Relaxed surfaces of CaMg6Cu6 (Immm)

Miller indices refer to the conventional cell with roughly a = 5.3 Å, b = 9.2 Å, c = 9.2 Å. A slab's termination, or an adsorbate's site, needn't be the most stable one. Unless it was free, the lattice is the bulk crystal's, which may come from another functional.

A (011) slab (2 Ca, 12 Cu and 12 Mg atoms), relaxed in RPBE with the first 17 atoms held:
26
Lattice="5.3273 0 0 2.6637 6.6083 0 0 0 26.9806" pbc="T T F"
Mg 5.327 1.088 6.279
Cu 2.664 5.042 6.856
Mg 5.327 4.525 7.022
Mg 2.664 2.253 7.192
Cu 1.348 0.024 8.374
Cu 3.98 0.024 8.374
Mg 2.664 4.305 9.319
Mg 5.327 2.224 9.379
Cu 2.664 1.529 10.077
Mg 5.327 5.347 10.356
Ca 0 0 11.612
Cu 1.332 3.304 11.612
Cu 3.995 3.304 11.612
Mg 2.664 1.261 12.868
Cu 5.327 5.08 13.148
Mg 2.664 4.385 13.846
Mg 5.327 2.303 13.906
Cu 3.975 6.594 14.885
Cu 6.68 6.594 14.885
Mg 2.664 2.178 15.879
Mg 5.327 4.419 15.949
Cu 5.327 1.426 16.698
Mg 2.664 5.324 17.03
Cu 1.315 3.168 18.005
Cu 4.013 3.168 18.005
Ca 2.664 0.293 18.397

A (011) slab (2 Ca, 12 Cu and 12 Mg atoms), relaxed in RPBE with the first 18 atoms held:
26
Lattice="5.3273 0 0 2.6637 6.6083 0 0 0 26.9806" pbc="T T F"
Ca 2.664 0.312 6.086
Cu 1.317 3.199 6.46
Cu 4.01 3.199 6.46
Mg 2.664 5.35 7.451
Cu 5.327 1.46 7.773
Mg 5.327 4.421 8.533
Mg 2.664 2.212 8.591
Cu 1.332 0.014 9.564
Cu 3.995 0.014 9.564
Mg 5.327 2.303 10.575
Mg 2.664 4.385 10.635
Cu 5.327 5.08 11.333
Mg 2.664 1.261 11.612
Ca 0 0 12.868
Cu 1.332 3.304 12.868
Cu 3.995 3.304 12.868
Mg 5.327 5.347 14.124
Cu 2.664 1.529 14.404
Mg 2.664 4.214 15.098
Mg 5.327 2.306 15.169
Cu 1.332 0.025 16.079
Cu 3.995 0.025 16.079
Mg 2.664 2.237 17.306
Mg 5.327 4.573 17.47
Cu 2.664 5.016 17.56
Mg 5.327 1.034 18.213

A (011) slab with N added as an adsorbate (2 Ca, 12 Cu, 12 Mg and 1 N atoms), relaxed in RPBE with the first 17 atoms held:
27
Lattice="5.3273 0 0 2.6637 6.6083 0 0 0 26.9806" pbc="T T F"
Mg 5.327 1.088 6.279
Cu 2.664 5.042 6.856
Mg 5.327 4.525 7.022
Mg 2.664 2.253 7.192
Cu 1.348 0.024 8.374
Cu 3.98 0.024 8.374
Mg 2.664 4.305 9.319
Mg 5.327 2.224 9.379
Cu 2.664 1.529 10.077
Mg 5.327 5.347 10.356
Ca 0 0 11.612
Cu 1.332 3.304 11.612
Cu 3.995 3.304 11.612
Mg 2.664 1.261 12.868
Cu 5.327 5.08 13.148
Mg 2.664 4.385 13.846
Mg 5.327 2.303 13.906
Cu 3.959 6.589 14.796
Cu 4.048 0.01 14.851
Mg 2.541 2.117 15.933
Mg 5.42 4.481 15.889
Cu 5.243 1.367 16.679
Mg 2.92 5.294 17.058
Cu 6.437 3.337 18.026
N 4.865 4.635 17.954
Cu 3.772 3.033 18.062
Ca 2.75 0.135 18.463

A (011) slab with N added as an adsorbate (2 Ca, 12 Cu, 12 Mg and 1 N atoms), relaxed in RPBE with the first 17 atoms held:
27
Lattice="5.3273 0 0 2.6637 6.6083 0 0 0 26.9806" pbc="T T F"
Mg 5.327 1.088 6.279
Cu 2.664 5.042 6.856
Mg 5.327 4.525 7.022
Mg 2.664 2.253 7.192
Cu 1.348 0.024 8.374
Cu 3.98 0.024 8.374
Mg 2.664 4.305 9.319
Mg 5.327 2.224 9.379
Cu 2.664 1.529 10.077
Mg 5.327 5.347 10.356
Ca 0 0 11.612
Cu 1.332 3.304 11.612
Cu 3.995 3.304 11.612
Mg 2.664 1.261 12.868
Cu 5.327 5.08 13.148
Mg 2.664 4.385 13.846
Mg 5.327 2.303 13.906
Cu 3.967 6.599 14.837
Cu 6.688 6.599 14.837
Mg 2.664 2.139 15.913
Mg 5.327 4.45 15.92
Cu 5.327 1.391 16.65
Mg 2.664 5.323 16.977
Cu 1.369 3.205 18.041
Cu 3.958 3.205 18.041
N 5.327 4.577 18.046
Ca 2.664 0.166 18.441

A (011) slab with N added as an adsorbate (2 Ca, 12 Cu, 12 Mg and 1 N atoms), relaxed in RPBE with the first 18 atoms held:
27
Lattice="5.3273 0 0 2.6637 6.6083 0 0 0 26.9806" pbc="T T F"
Ca 2.664 0.312 6.086
Cu 1.317 3.199 6.46
Cu 4.01 3.199 6.46
Mg 2.664 5.35 7.451
Cu 5.327 1.46 7.773
Mg 5.327 4.421 8.533
Mg 2.664 2.212 8.591
Cu 1.332 0.014 9.564
Cu 3.995 0.014 9.564
Mg 5.327 2.303 10.575
Mg 2.664 4.385 10.635
Cu 5.327 5.08 11.333
Mg 2.664 1.261 11.612
Ca 0 0 12.868
Cu 1.332 3.304 12.868
Cu 3.995 3.304 12.868
Mg 5.327 5.347 14.124
Cu 2.664 1.529 14.404
Mg 2.656 4.19 15.044
Mg 5.26 2.397 15.356
Cu 6.876 6.476 16.01
Cu 1.415 0.033 16.085
Mg 2.717 2.034 17.16
N 4.425 3.1 17.518
Mg 5.768 4.648 17.528
Cu 3.129 4.73 17.524
Mg 5.312 1.246 18.09
